Relaxed structures from a DFT study of Ta on Mo's site beside a vacancy of Te in free-standing monolayer 2H-MoTe2

They can include metastable forms and reference structures, such as a clean host or a free molecule. Learned potentials proposed many of the starting structures, and made any amorphous part.

A slab (Mo35TaTe71, charge +2, net moment 1 μB), relaxed in r2SCAN+rVV10:
107
Lattice="21.2375 0 0 -10.6187 18.3922 0 0 0 20" pbc="T T F"
Te -8.756 17.29 8.093
Te 8.759 17.289 8.092
Te 3.607 2.067 8.188
Te 17.633 2.067 8.189
Te -1.815 5.153 8.188
Te 1.817 5.153 8.187
Te 10.62 2.05 8.308
Te 7.114 2.059 8.267
Te 14.127 2.058 8.267
Te 5.313 5.12 8.331
Te 8.857 5.124 8.292
Te 12.384 5.124 8.292
Te 15.928 5.119 8.331
Te 0.001 8.139 8.338
Te -3.552 8.194 8.276
Te 3.555 8.194 8.276
Te 7.09 8.184 8.296
Te 10.62 8.178 8.308
Te 14.151 8.183 8.296
Te -5.301 11.232 8.307
Te -1.767 11.236 8.289
Te 1.77 11.236 8.289
Te 5.304 11.233 8.306
Te 8.848 11.233 8.286
Te 12.393 11.233 8.286
Te -7.052 14.27 8.266
Te -3.527 14.301 8.279
Te 0.002 14.299 8.304
Te 3.53 14.301 8.279
Te 7.055 14.27 8.266
Te 10.62 14.305 8.316
Te -5.295 17.384 8.312
Te -1.759 17.37 8.28
Te 1.762 17.37 8.279
Te 5.298 17.384 8.312
Te 0.002 2.022 8.721
Ta 10.62 18.016 9.927
Mo 3.462 0.069 10.021
Mo 17.779 0.069 10.022
Mo 1.963 3.193 10.002
Mo 19.278 3.192 10.002
Mo 7.114 0.036 10.078
Mo 14.126 0.036 10.078
Mo 5.317 3.011 10.075
Mo 15.923 3.011 10.075
Mo 8.843 3.086 10.093
Mo 12.397 3.086 10.093
Mo 0.002 5.975 10.054
Mo 10.62 6.13 10.102
Mo -3.48 6.164 10.087
Mo 3.483 6.164 10.087
Mo 7.103 6.151 10.097
Mo 14.137 6.151 10.098
Mo -1.806 9.196 10.09
Mo 1.809 9.196 10.089
Mo 5.312 9.181 10.099
Mo 8.851 9.208 10.101
Mo 12.39 9.209 10.101
Mo 15.929 9.181 10.099
Mo 0.002 12.242 10.092
Mo 10.62 12.241 10.085
Mo -3.527 12.27 10.093
Mo 3.53 12.27 10.093
Mo 7.086 12.258 10.091
Mo 14.154 12.258 10.092
Mo -5.308 15.3 10.074
Mo -1.778 15.336 10.088
Mo 1.781 15.336 10.088
Mo 5.311 15.3 10.074
Mo -8.787 15.371 10.051
Mo 8.79 15.372 10.051
Mo 0.002 18.379 10.09
Te 5.299 5.103 11.84
Te 15.941 5.103 11.841
Te 0.002 8.106 11.819
Te 10.62 14.345 11.81
Te -5.34 17.407 11.808
Te 5.343 17.407 11.808
Te 3.524 2.048 11.876
Te 10.62 2.046 11.878
Te 17.717 2.048 11.876
Te 7.092 2.05 11.896
Te 14.148 2.05 11.896
Te -1.766 5.079 11.904
Te 1.769 5.08 11.904
Te 8.852 5.117 11.905
Te 12.388 5.116 11.905
Te -3.541 8.18 11.908
Te 3.544 8.18 11.907
Te 7.086 8.182 11.905
Te 10.62 8.179 11.897
Te 14.154 8.182 11.905
Te -5.304 11.241 11.884
Te -1.767 11.233 11.895
Te 1.77 11.233 11.895
Te 5.307 11.241 11.884
Te 8.853 11.249 11.901
Te 12.388 11.249 11.901
Te -7.076 14.309 11.88
Te -3.54 14.314 11.891
Te 0.002 14.304 11.875
Te 3.543 14.314 11.891
Te 7.079 14.309 11.88
Te -8.837 17.396 11.9
Te -1.772 17.374 11.891
Te 1.775 17.374 11.892
Te 8.84 17.396 11.901

A slab (Mo35TaTe71, charge +2, net moment 1 μB), relaxed in r2SCAN+rVV10:
107
Lattice="21.2375 0 0 -10.6187 18.3922 0 0 0 20" pbc="T T F"
Te 0.002 2.086 7.969
Te 3.518 2.083 8.342
Te 17.724 2.083 8.346
Te -1.784 5.081 8.332
Te 1.786 5.079 8.33
Te 7.081 2.055 8.381
Te 10.62 2.059 8.428
Te 14.159 2.055 8.381
Te 5.319 5.118 8.386
Te 8.851 5.119 8.419
Te 12.389 5.119 8.42
Te 15.92 5.119 8.389
Te -3.547 8.173 8.381
Te 0.001 8.179 8.355
Te 3.549 8.174 8.381
Te 7.087 8.175 8.419
Te 10.62 8.18 8.449
Te 14.152 8.175 8.42
Te -5.319 11.234 8.428
Te -1.773 11.239 8.392
Te 1.776 11.24 8.391
Te 5.322 11.235 8.427
Te 8.856 11.244 8.425
Te 12.383 11.243 8.425
Te -7.073 14.291 8.378
Te -3.543 14.305 8.395
Te 0.001 14.308 8.402
Te 3.546 14.306 8.395
Te 7.076 14.292 8.379
Te 10.62 14.311 8.414
Te -8.862 17.367 8.356
Te -5.3 17.375 8.367
Te -1.765 17.377 8.389
Te 1.769 17.377 8.39
Te 5.302 17.375 8.368
Te 8.865 17.369 8.356
Mo -1.546 2.965 10.033
Mo 1.556 2.963 10.031
Mo 3.531 0.042 10.119
Mo 17.709 0.041 10.12
Ta 0.001 0.339 10.06
Mo 0.002 6.093 10.105
Mo 7.076 0.014 10.179
Mo 14.164 0.016 10.18
Mo 5.3 3.076 10.172
Mo 8.82 3.079 10.21
Mo 12.422 3.077 10.211
Mo 15.937 3.074 10.174
Mo -3.532 6.122 10.169
Mo 3.535 6.119 10.167
Mo 7.072 6.13 10.216
Mo 10.62 6.119 10.231
Mo 14.166 6.131 10.217
Mo -1.768 9.176 10.176
Mo 1.769 9.176 10.175
Mo 5.304 9.169 10.21
Mo 8.834 9.21 10.233
Mo 12.405 9.21 10.233
Mo 15.936 9.167 10.211
Mo 0.002 12.249 10.188
Mo -3.532 12.266 10.201
Mo 3.535 12.267 10.2
Mo 7.098 12.283 10.217
Mo 10.62 12.274 10.227
Mo 14.14 12.283 10.217
Mo -8.811 15.311 10.192
Mo -5.328 15.333 10.184
Mo -1.781 15.338 10.191
Mo 1.784 15.338 10.191
Mo 5.33 15.333 10.184
Mo 8.814 15.312 10.192
Mo 0.002 18.384 10.2
Te 3.38 2.072 11.887
Te 17.862 2.074 11.886
Te -1.689 4.973 11.894
Te 1.694 4.972 11.893
Te 0.001 8.111 11.946
Te -8.901 17.485 11.905
Te 8.904 17.485 11.906
Te 7.039 2.042 11.996
Te 10.62 2.047 11.988
Te 14.2 2.041 11.999
Te 5.276 5.096 11.989
Te 8.836 5.105 12.023
Te 12.402 5.104 12.024
Te 15.963 5.097 11.991
Te -3.508 8.141 11.993
Te 3.511 8.14 11.991
Te 7.065 8.168 12.024
Te 10.619 8.178 12.02
Te 14.173 8.169 12.026
Te -5.303 11.236 11.994
Te -1.763 11.219 11.985
Te 1.766 11.219 11.985
Te 5.305 11.236 11.994
Te 8.848 11.256 12.03
Te 12.392 11.256 12.031
Te -7.069 14.328 12.02
Te -3.549 14.319 11.989
Te 0.001 14.306 11.977
Te 3.551 14.319 11.99
Te 7.072 14.329 12.019
Te 10.62 14.349 11.994
Te -5.347 17.407 11.951
Te -1.782 17.378 11.991
Te 1.785 17.378 11.992
Te 5.35 17.407 11.952

A slab (Mo35TaTe71, net moment 1 μB), relaxed in r2SCAN+rVV10:
107
Lattice="21.2375 0 0 -10.6187 18.3922 0 0 0 20" pbc="T T F"
Te 0 2.091 7.996
Te 3.515 2.084 8.322
Te 17.722 2.084 8.322
Te -1.787 5.082 8.308
Te 1.786 5.082 8.308
Te 0 8.181 8.349
Te 7.073 2.056 8.391
Te 10.618 2.054 8.407
Te 14.164 2.056 8.39
Te 5.316 5.117 8.374
Te 8.85 5.114 8.41
Te 12.386 5.114 8.41
Te 15.92 5.118 8.373
Te -3.545 8.171 8.379
Te 3.544 8.171 8.379
Te 7.082 8.175 8.407
Te 10.618 8.177 8.421
Te 14.155 8.175 8.406
Te -5.315 11.239 8.408
Te -1.773 11.244 8.383
Te 1.772 11.244 8.384
Te 5.315 11.239 8.408
Te 8.849 11.241 8.412
Te 12.387 11.241 8.412
Te -7.074 14.297 8.365
Te -3.544 14.312 8.396
Te 0 14.312 8.391
Te 3.544 14.312 8.396
Te 7.074 14.297 8.365
Te 10.618 14.312 8.405
Te -8.866 17.375 8.35
Te -5.304 17.38 8.363
Te -1.766 17.38 8.386
Te 1.766 17.38 8.386
Te 5.304 17.38 8.363
Te 8.866 17.375 8.35
Mo -1.585 2.984 10.013
Mo 1.584 2.983 10.013
Mo 3.529 0.051 10.112
Mo 17.708 0.051 10.112
Ta 0 0.315 10.068
Mo -0.001 6.086 10.088
Mo 7.073 0.003 10.174
Mo 10.618 0.004 10.19
Mo 14.164 0.003 10.174
Mo 5.27 3.082 10.158
Mo 8.837 3.069 10.198
Mo 12.4 3.069 10.198
Mo 15.967 3.082 10.157
Mo 3.527 6.104 10.151
Mo 7.069 6.129 10.197
Mo 10.618 6.132 10.21
Mo 14.168 6.129 10.196
Mo 17.709 6.104 10.15
Mo -5.304 9.185 10.193
Mo -1.766 9.184 10.164
Mo 1.765 9.184 10.164
Mo 5.303 9.185 10.193
Mo 8.841 9.201 10.21
Mo 12.396 9.201 10.21
Mo -7.087 12.285 10.198
Mo -3.536 12.264 10.187
Mo 0 12.26 10.179
Mo 3.536 12.264 10.187
Mo 7.086 12.285 10.198
Mo 10.618 12.267 10.205
Mo -8.809 15.314 10.177
Mo -5.338 15.339 10.174
Mo -1.771 15.341 10.183
Mo 1.771 15.341 10.183
Mo 5.338 15.339 10.174
Mo 8.809 15.315 10.177
Te 3.37 2.072 11.885
Te 17.867 2.073 11.884
Te -1.691 4.978 11.88
Te 1.69 4.978 11.88
Te 0 8.108 11.927
Te -5.354 17.411 11.943
Te 5.353 17.411 11.943
Te -8.896 17.479 11.902
Te 8.896 17.48 11.902
Te 7.03 2.049 11.967
Te 10.619 2.047 11.986
Te 14.207 2.049 11.967
Te 5.273 5.099 11.973
Te 8.837 5.106 11.997
Te 12.4 5.106 11.997
Te 15.963 5.099 11.972
Te -3.512 8.136 11.963
Te 3.511 8.136 11.963
Te 7.064 8.169 11.997
Te 10.618 8.177 12.002
Te 14.173 8.169 11.997
Te -5.304 11.239 11.98
Te -1.765 11.223 11.97
Te 1.764 11.223 11.97
Te 5.304 11.239 11.98
Te 8.844 11.251 12
Te 12.393 11.251 12
Te -7.074 14.328 12.004
Te -3.551 14.322 11.968
Te 0 14.308 11.972
Te 3.551 14.322 11.968
Te 7.073 14.328 12.004
Te 10.619 14.341 11.967
Te -1.781 17.382 11.979
Te 1.781 17.382 11.979

A slab (Mo35TaTe71, net moment 1 μB), relaxed in r2SCAN+rVV10:
107
Lattice="21.2375 0 0 -10.6187 18.3922 0 0 0 20" pbc="T T F"
Te -8.741 17.395 8.044
Te 8.738 17.394 8.044
Te 3.593 2.016 8.095
Te 17.642 2.016 8.096
Te -1.777 5.117 8.099
Te 1.774 5.117 8.1
Te 7.122 2.04 8.166
Te 10.618 2.045 8.25
Te 14.113 2.04 8.167
Te 8.851 5.125 8.185
Te 12.385 5.124 8.186
Te -3.547 8.197 8.165
Te 3.544 8.197 8.165
Te 7.083 8.187 8.188
Te 14.152 8.187 8.189
Te -1.762 11.232 8.183
Te 1.76 11.232 8.182
Te 8.852 11.272 8.191
Te 12.383 11.272 8.191
Te -7.027 14.288 8.151
Te -3.515 14.294 8.182
Te -0.001 14.293 8.244
Te 3.512 14.294 8.183
Te 7.025 14.288 8.152
Te -1.753 17.358 8.178
Te 1.751 17.358 8.178
Te 5.283 5.097 8.308
Te 15.953 5.097 8.31
Te -0.002 8.122 8.302
Te 10.618 8.199 8.251
Te -5.305 11.243 8.257
Te 5.302 11.242 8.257
Te -5.283 17.373 8.297
Te 5.28 17.372 8.297
Te 10.617 14.42 8.367
Mo 7.18 0.043 10.001
Mo 14.055 0.043 10.001
Mo 3.466 0.079 9.998
Mo 17.768 0.078 9.998
Te -0.002 1.923 10.001
Mo 5.334 2.918 9.997
Mo 15.901 2.917 9.998
Mo 8.815 3.1 10
Mo 12.42 3.1 10.001
Mo 2.199 3.276 9.995
Mo 19.035 3.277 9.996
Mo -0.001 5.935 9.996
Mo 10.618 6.104 10.003
Mo -3.414 6.213 9.998
Mo 3.412 6.213 9.998
Mo 7.134 6.171 10.001
Mo 14.102 6.171 10.002
Mo 5.304 9.148 10.003
Mo 15.932 9.148 10.004
Mo -1.843 9.223 10.002
Mo 1.84 9.222 10.001
Mo 8.808 9.245 10.005
Mo 12.428 9.245 10.006
Mo -0.001 12.207 10.004
Mo 10.618 12.237 10.008
Mo -3.48 12.282 10.004
Mo 3.478 12.282 10.005
Mo 7.111 12.305 10.007
Mo 14.124 12.306 10.007
Mo -5.287 15.232 10.004
Mo 5.285 15.232 10.004
Mo -1.798 15.344 10.003
Mo 1.795 15.344 10.004
Mo -8.617 15.428 10.006
Mo 8.615 15.428 10.006
Ta 10.618 17.588 10
Mo -0.001 18.336 10.002
Te 10.618 14.42 11.649
Te 5.281 5.096 11.688
Te 15.954 5.096 11.688
Te -0.001 8.118 11.697
Te -5.285 17.376 11.705
Te 5.282 17.376 11.705
Te 7.119 2.042 11.832
Te 10.617 2.046 11.753
Te 14.115 2.042 11.833
Te 8.85 5.123 11.817
Te 12.385 5.123 11.818
Te -3.545 8.193 11.837
Te 3.543 8.193 11.837
Te 7.081 8.184 11.818
Te 10.618 8.196 11.758
Te 14.154 8.184 11.818
Te -5.303 11.241 11.753
Te -1.762 11.229 11.824
Te 1.759 11.229 11.824
Te 5.301 11.24 11.753
Te 8.851 11.27 11.823
Te 12.384 11.271 11.823
Te -3.514 14.295 11.826
Te -0.001 14.293 11.763
Te 3.512 14.295 11.826
Te -1.754 17.36 11.827
Te 1.752 17.36 11.827
Te 3.593 2.02 11.897
Te 17.642 2.018 11.898
Te -1.776 5.115 11.894
Te 1.774 5.114 11.892
Te -7.025 14.29 11.86
Te 7.023 14.289 11.861
Te -8.74 17.403 11.955
Te 8.738 17.403 11.956

A slab (Mo35TaTe71, net moment 3 μB), relaxed in r2SCAN+rVV10:
107
Lattice="21.2375 0 0 -10.6187 18.3922 0 0 0 20" pbc="T T F"
Te 3.615 2.016 8.13
Te 17.623 2.015 8.13
Te -1.773 5.074 8.13
Te 1.776 5.075 8.131
Te -6.948 14.266 8.125
Te 6.948 14.266 8.125
Te -8.632 17.403 8.117
Te 8.632 17.402 8.116
Te 7.117 2.056 8.201
Te 10.619 2.06 8.21
Te 14.121 2.056 8.201
Te 5.307 5.122 8.247
Te 8.857 5.14 8.201
Te 12.381 5.14 8.201
Te 15.932 5.122 8.248
Te -3.541 8.165 8.188
Te 3.542 8.165 8.188
Te 7.093 8.205 8.199
Te 10.619 8.227 8.223
Te 14.146 8.205 8.199
Te -5.286 11.225 8.224
Te -1.754 11.203 8.192
Te 1.755 11.202 8.192
Te 5.287 11.226 8.225
Te 8.857 11.318 8.21
Te 12.381 11.318 8.21
Te -3.476 14.273 8.193
Te 0 14.272 8.209
Te 3.476 14.273 8.193
Te -5.201 17.338 8.213
Te 5.201 17.337 8.213
Te -1.737 17.363 8.195
Te 1.737 17.363 8.195
Te 0 8.098 8.265
Te 10.618 14.528 8.33
Mo 7.149 0.007 10.001
Mo 10.619 0.002 10.001
Mo 14.089 0.008 10.001
Mo 3.709 0.052 10.001
Mo 17.53 0.051 10.001
Te 0.001 1.641 9.998
Mo 5.333 3.03 10.001
Mo 15.905 3.029 10.002
Mo 8.86 3.095 10.001
Mo 12.378 3.095 10.001
Mo 2.092 3.196 10.003
Mo 19.146 3.197 10.003
Mo 0.001 5.965 10.003
Mo -3.475 6.149 10.002
Mo 3.477 6.149 10.002
Mo 7.105 6.171 10.001
Mo 10.619 6.16 10.001
Mo 14.133 6.171 10.001
Mo -1.802 9.178 10.002
Mo 1.802 9.178 10.002
Mo 5.302 9.169 10.001
Mo 15.936 9.169 10.001
Mo 8.838 9.262 10.001
Mo 12.401 9.262 10.001
Mo -3.489 12.245 10.001
Mo 0 12.216 10.001
Mo 3.489 12.245 10.001
Mo -7.053 12.294 10.001
Mo 7.054 12.295 10.001
Mo 10.619 12.354 10.001
Mo -8.508 15.349 10.001
Mo -5.234 15.267 10.001
Mo -1.746 15.32 10.001
Mo 1.747 15.319 10.001
Mo 5.233 15.266 10.001
Mo 8.507 15.349 10.001
Ta 10.618 17.073 9.999
Te 0 8.099 11.739
Te 10.618 14.529 11.671
Te 7.118 2.056 11.801
Te 10.619 2.06 11.793
Te 14.12 2.056 11.802
Te 5.308 5.122 11.756
Te 8.857 5.14 11.802
Te 12.381 5.14 11.801
Te 15.931 5.122 11.755
Te -3.541 8.165 11.815
Te 3.542 8.166 11.815
Te 7.093 8.206 11.803
Te 10.619 8.227 11.779
Te 14.146 8.205 11.804
Te -5.286 11.226 11.778
Te -1.754 11.203 11.811
Te 1.755 11.203 11.811
Te 5.287 11.226 11.778
Te 8.858 11.318 11.792
Te 12.381 11.318 11.792
Te -3.476 14.273 11.809
Te 0 14.273 11.793
Te 3.476 14.273 11.81
Te -5.201 17.337 11.789
Te 5.201 17.337 11.789
Te -1.737 17.363 11.807
Te 1.737 17.363 11.807
Te 3.616 2.015 11.873
Te 17.622 2.014 11.874
Te -1.774 5.076 11.875
Te 1.777 5.076 11.874
Te -6.949 14.266 11.876
Te 6.949 14.266 11.877
Te -8.634 17.403 11.883
Te 8.634 17.403 11.884

A slab (Mo35TaTe71, net moment 1 μB), relaxed in r2SCAN+rVV10:
107
Lattice="21.2375 0 0 -10.6187 18.3922 0 0 0 20" pbc="T T F"
Te 0 2.075 8.123
Te -8.827 17.333 8.148
Te 8.829 17.333 8.149
Te 3.549 2.075 8.191
Te 17.689 2.076 8.192
Te -1.799 5.104 8.188
Te 1.799 5.104 8.187
Te 7.085 2.057 8.261
Te 10.62 2.052 8.287
Te 14.154 2.057 8.261
Te 5.315 5.12 8.273
Te 8.852 5.12 8.284
Te 12.387 5.12 8.284
Te 15.924 5.121 8.274
Te -3.546 8.176 8.262
Te 0.001 8.161 8.265
Te 3.548 8.176 8.262
Te 7.084 8.181 8.284
Te 10.62 8.182 8.297
Te 14.156 8.181 8.284
Te -5.308 11.237 8.286
Te -1.769 11.236 8.269
Te 1.771 11.236 8.269
Te 5.31 11.237 8.286
Te 8.85 11.242 8.282
Te 12.389 11.242 8.282
Te -7.071 14.292 8.254
Te -3.537 14.304 8.268
Te 0.001 14.304 8.278
Te 3.539 14.304 8.268
Te 7.073 14.292 8.254
Te 10.62 14.311 8.281
Te -5.306 17.378 8.259
Te -1.766 17.375 8.266
Te 1.768 17.375 8.266
Te 5.308 17.378 8.259
Ta 0.001 0.014 9.911
Mo -1.734 3.063 9.935
Mo 1.735 3.063 9.935
Mo 3.497 0.052 9.992
Mo 17.742 0.052 9.992
Mo 5.29 3.062 10.045
Mo 15.949 3.062 10.045
Mo 0.001 6.046 9.998
Mo -3.513 6.125 10.05
Mo 3.514 6.125 10.049
Mo -8.82 15.349 10.038
Mo 8.822 15.349 10.038
Mo 7.082 0.016 10.053
Mo 14.158 0.016 10.053
Mo 8.837 3.076 10.073
Mo 12.402 3.076 10.074
Mo 7.08 6.139 10.077
Mo 10.62 6.133 10.085
Mo 14.159 6.139 10.077
Mo -5.302 9.185 10.076
Mo -1.778 9.182 10.057
Mo 1.779 9.182 10.057
Mo 5.304 9.185 10.075
Mo 8.843 9.206 10.085
Mo 12.396 9.206 10.085
Mo 0.001 12.25 10.065
Mo -7.08 12.271 10.073
Mo -3.531 12.263 10.069
Mo 3.533 12.263 10.069
Mo 7.082 12.271 10.073
Mo 10.619 12.262 10.073
Mo -5.318 15.325 10.052
Mo -1.776 15.334 10.064
Mo 1.777 15.334 10.064
Mo 5.32 15.325 10.052
Mo 0.001 18.389 10.068
Te 3.44 2.057 11.793
Te 17.798 2.057 11.794
Te -1.727 5.018 11.805
Te 1.728 5.018 11.805
Te 5.288 5.102 11.844
Te 15.951 5.102 11.845
Te 0.001 8.105 11.811
Te 10.62 14.348 11.824
Te -8.877 17.441 11.815
Te -5.357 17.408 11.807
Te 5.358 17.408 11.808
Te 8.879 17.442 11.814
Te 7.052 2.048 11.855
Te 10.619 2.046 11.858
Te 14.187 2.048 11.855
Te 8.843 5.111 11.876
Te 12.396 5.111 11.876
Te -3.524 8.153 11.862
Te 3.526 8.153 11.861
Te 7.073 8.177 11.877
Te 10.62 8.182 11.876
Te 14.166 8.178 11.877
Te -5.304 11.242 11.862
Te -1.765 11.225 11.859
Te 1.767 11.225 11.859
Te 5.306 11.242 11.861
Te 8.849 11.257 11.875
Te 12.39 11.257 11.875
Te -7.086 14.329 11.858
Te -3.548 14.316 11.857
Te 0.001 14.306 11.852
Te 3.55 14.316 11.857
Te 7.088 14.329 11.858
Te -1.781 17.378 11.858
Te 1.783 17.378 11.858

A slab (Mo35TaTe71, charge +1, net moment 2 μB), relaxed in r2SCAN+rVV10:
107
Lattice="21.2375 0 0 -10.6187 18.3922 0 0 0 20" pbc="T T F"
Te 0.001 2.073 8.149
Te -8.816 17.33 8.123
Te 8.817 17.33 8.122
Te 3.553 2.076 8.188
Te 17.686 2.076 8.188
Te -1.798 5.11 8.179
Te 1.8 5.11 8.179
Te 5.302 17.38 8.25
Te 7.09 2.059 8.252
Te 10.619 2.052 8.279
Te 14.149 2.059 8.251
Te 5.314 5.118 8.271
Te 8.852 5.12 8.278
Te 12.388 5.12 8.279
Te 15.925 5.118 8.271
Te -3.546 8.176 8.258
Te 0.001 8.158 8.264
Te 3.548 8.176 8.258
Te 7.085 8.181 8.28
Te 10.619 8.177 8.284
Te 14.154 8.181 8.279
Te -5.307 11.235 8.275
Te -1.771 11.237 8.266
Te 1.773 11.237 8.267
Te 5.308 11.234 8.274
Te 8.849 11.238 8.275
Te 12.39 11.237 8.275
Te -7.075 14.293 8.258
Te -3.535 14.304 8.26
Te 0 14.303 8.269
Te 3.537 14.304 8.26
Te 7.077 14.293 8.258
Te 10.62 14.304 8.257
Te -5.301 17.38 8.251
Te -1.766 17.375 8.262
Te 1.768 17.375 8.262
Mo -1.749 3.081 9.937
Mo 1.752 3.081 9.937
Ta 10.619 18.359 9.89
Mo 3.496 0.045 9.987
Mo 7.08 0.023 10.049
Mo 14.16 0.023 10.048
Mo 17.742 0.043 9.986
Mo 5.296 3.055 10.042
Mo 15.943 3.054 10.041
Mo 0.001 6.038 9.998
Mo -3.51 6.125 10.048
Mo 3.512 6.126 10.048
Mo -5.312 15.33 10.047
Mo 5.313 15.331 10.047
Mo -8.849 15.36 10.029
Mo 8.851 15.36 10.029
Mo 10.619 -0.001 10.064
Mo 8.84 3.076 10.069
Mo 12.399 3.074 10.069
Mo 7.079 6.139 10.073
Mo 10.62 6.134 10.08
Mo 14.16 6.14 10.073
Mo -5.303 9.187 10.072
Mo -1.779 9.183 10.054
Mo 1.78 9.183 10.054
Mo 5.304 9.188 10.072
Mo 8.853 9.203 10.08
Mo 12.386 9.202 10.08
Mo -7.077 12.261 10.068
Mo -3.539 12.265 10.065
Mo 0.001 12.253 10.062
Mo 3.541 12.265 10.065
Mo 7.077 12.261 10.068
Mo 10.62 12.269 10.065
Mo -1.773 15.332 10.06
Mo 1.774 15.332 10.06
Te 3.447 2.057 11.793
Te 17.794 2.056 11.791
Te -1.729 5.026 11.814
Te 1.731 5.026 11.814
Te 5.289 5.1 11.841
Te 15.95 5.099 11.841
Te 0.001 8.105 11.809
Te -7.093 14.331 11.84
Te 7.095 14.332 11.84
Te 10.62 14.343 11.83
Te -8.878 17.444 11.815
Te -5.352 17.409 11.807
Te 5.353 17.409 11.807
Te 8.879 17.443 11.815
Te 7.059 2.049 11.856
Te 10.619 2.046 11.858
Te 14.181 2.05 11.856
Te 8.844 5.111 11.873
Te 12.396 5.111 11.872
Te -3.525 8.155 11.86
Te 3.527 8.155 11.861
Te 7.076 8.178 11.873
Te 10.619 8.178 11.878
Te 14.163 8.178 11.873
Te -5.304 11.241 11.864
Te -1.768 11.227 11.855
Te 1.77 11.227 11.855
Te 5.306 11.241 11.864
Te 8.85 11.254 11.869
Te 12.389 11.254 11.87
Te -3.547 14.317 11.856
Te 0.001 14.305 11.852
Te 3.549 14.317 11.855
Te -1.781 17.379 11.854
Te 1.783 17.379 11.853

A slab (Mo35TaTe71, charge +1), relaxed in r2SCAN+rVV10:
107
Lattice="21.2375 0 0 -10.6187 18.3922 0 0 0 20" pbc="T T F"
Te -8.756 17.286 8.09
Te 8.754 17.287 8.091
Te 3.607 2.07 8.18
Te 17.629 2.07 8.181
Te -1.817 5.154 8.184
Te 1.816 5.155 8.183
Te 7.111 2.059 8.263
Te 10.619 2.055 8.319
Te 14.126 2.059 8.265
Te 5.315 5.125 8.334
Te 8.856 5.128 8.291
Te 12.382 5.128 8.292
Te 15.922 5.125 8.335
Te 0 8.145 8.338
Te -3.555 8.197 8.273
Te 3.555 8.197 8.272
Te 7.088 8.188 8.292
Te 10.619 8.188 8.326
Te 14.15 8.187 8.293
Te -5.306 11.237 8.32
Te -1.767 11.237 8.283
Te 1.766 11.237 8.283
Te 5.305 11.237 8.32
Te 8.849 11.241 8.286
Te 12.388 11.241 8.286
Te -7.047 14.268 8.253
Te -3.528 14.3 8.276
Te -0.001 14.302 8.312
Te 3.526 14.3 8.276
Te 7.046 14.268 8.253
Te 10.618 14.32 8.339
Te -5.3 17.383 8.318
Te -1.761 17.372 8.275
Te 1.761 17.372 8.276
Te 5.299 17.382 8.319
Te 0 2.021 8.709
Ta 10.618 18.023 9.921
Mo 3.452 0.081 10.014
Mo 17.784 0.08 10.016
Mo 1.958 3.189 9.991
Mo 19.279 3.189 9.992
Mo 0 5.979 10.047
Mo -8.751 15.375 10.049
Mo 8.749 15.375 10.049
Mo 7.119 0.039 10.074
Mo 14.118 0.038 10.076
Mo 5.316 3.012 10.069
Mo 15.92 3.012 10.071
Mo 8.83 3.093 10.092
Mo 12.406 3.093 10.093
Mo 10.619 6.125 10.103
Mo -3.477 6.169 10.082
Mo 3.477 6.169 10.081
Mo 7.109 6.16 10.097
Mo 14.128 6.16 10.098
Mo -1.811 9.201 10.086
Mo 1.811 9.201 10.086
Mo 5.31 9.173 10.098
Mo 8.831 9.219 10.103
Mo 12.406 9.219 10.104
Mo 15.927 9.173 10.099
Mo -0.001 12.233 10.09
Mo 10.618 12.237 10.086
Mo -3.514 12.273 10.091
Mo 3.512 12.273 10.091
Mo 7.096 12.274 10.092
Mo 14.141 12.274 10.092
Mo -5.313 15.286 10.071
Mo -1.789 15.342 10.085
Mo 1.788 15.342 10.086
Mo 5.311 15.285 10.072
Mo 0 18.373 10.088
Te 5.296 5.106 11.83
Te 15.94 5.107 11.831
Te 0 8.109 11.81
Te 10.618 14.365 11.786
Te -5.348 17.407 11.791
Te 5.347 17.405 11.793
Te 10.618 2.049 11.866
Te 14.15 2.05 11.895
Te 3.519 2.051 11.868
Te 7.086 2.05 11.894
Te 17.717 2.051 11.869
Te -1.765 5.078 11.893
Te 1.765 5.077 11.892
Te 8.849 5.12 11.906
Te 12.388 5.12 11.907
Te -3.541 8.181 11.905
Te 3.54 8.18 11.904
Te 7.081 8.184 11.909
Te 10.618 8.188 11.884
Te 14.156 8.185 11.91
Te -5.307 11.246 11.87
Te -1.766 11.232 11.896
Te 1.765 11.232 11.896
Te 5.306 11.245 11.869
Te 8.852 11.258 11.905
Te 12.384 11.258 11.904
Te -7.071 14.31 11.891
Te -3.542 14.314 11.89
Te -0.001 14.306 11.862
Te 3.54 14.314 11.89
Te 7.07 14.309 11.891
Te -8.837 17.397 11.893
Te -1.775 17.376 11.891
Te 1.774 17.376 11.892
Te 8.836 17.397 11.893
